Relaxed point defects in CeCaAlSiO6 (R3)

Each is one defect in a periodic cell, named by the atoms that it adds and removes. Nearby atoms may have rearranged, and its site needn't be the most stable one. Unless it was free, the lattice is the bulk crystal's, which may come from another functional.

One interstitial H atom (Al6Ca6Ce6HO36Si6, net moment 7 μB), relaxed in r2SCAN+U with the lattice free:
61
Lattice="-2.585 -1.513 8.521 -5.2634 6.049 -8.5502 -5.2561 -3.0102 -8.5445" pbc="T T T"
O -9.174 2.215 -12.819
Si -7.881 1.516 -11.769
O -7.84 3.024 -10.796
O -9.14 0.842 -10.675
Ca -10.479 3.015 -10.679
Al -7.871 4.528 -9.637
O -6.633 -0.853 -8.646
Ce -7.886 1.503 -8.58
O -9.244 3.694 -8.603
O -6.527 3.696 -8.557
O -10.521 1.489 -8.453
O -5.294 1.451 -8.44
Si -5.258 2.932 -7.556
Si -7.854 -1.506 -7.506
Si -10.507 3.01 -7.516
O -6.543 -2.158 -6.453
O -7.815 0.02 -6.545
O -9.201 2.346 -6.458
O -5.229 4.553 -6.519
Ca -10.424 -0.003 -6.425
Ca -5.246 0.003 -6.427
O -3.978 2.34 -6.449
O -6.507 2.41 -6.399
H -5.989 4.391 -5.932
Al -7.851 1.524 -5.371
Al -5.205 -2.9 -5.302
O -6.606 5.135 -4.461
O -9.227 0.665 -4.361
Ce -7.867 -1.505 -4.314
O -6.514 0.695 -4.28
O -3.994 0.664 -4.313
Ce -10.457 3.025 -4.293
O -7.899 2.978 -4.166
Ce -5.209 2.955 -4.211
O -2.662 2.997 -4.176
O -5.275 -1.524 -4.135
Si -7.849 4.514 -3.269
Si -5.242 -0.009 -3.206
O -7.763 -3.023 -2.32
O -9.171 -0.689 -2.209
O -3.947 -0.692 -2.161
Ca -7.862 1.495 -2.194
O -5.201 1.501 -2.229
Ca -2.618 1.495 -2.151
O -6.551 3.844 -2.205
O -6.505 -0.654 -2.13
Al -7.843 -1.526 -1.128
Al -5.237 3.013 -1.075
O -6.511 -2.347 -0.027
Ce -5.224 -0.005 -0.042
O -6.615 2.182 -0.05
O -3.9 2.194 0.003
O -2.636 -0.037 0.111
O -5.215 -1.507 2.001
Ca -2.837 -1.504 2.049
O -6.481 -3.69 2.134
O -3.863 0.832 2.134
Al -5.235 0 3.173
O -3.876 -0.837 4.235
O -3.855 -2.167 6.396
Ce -2.598 -1.506 8.469
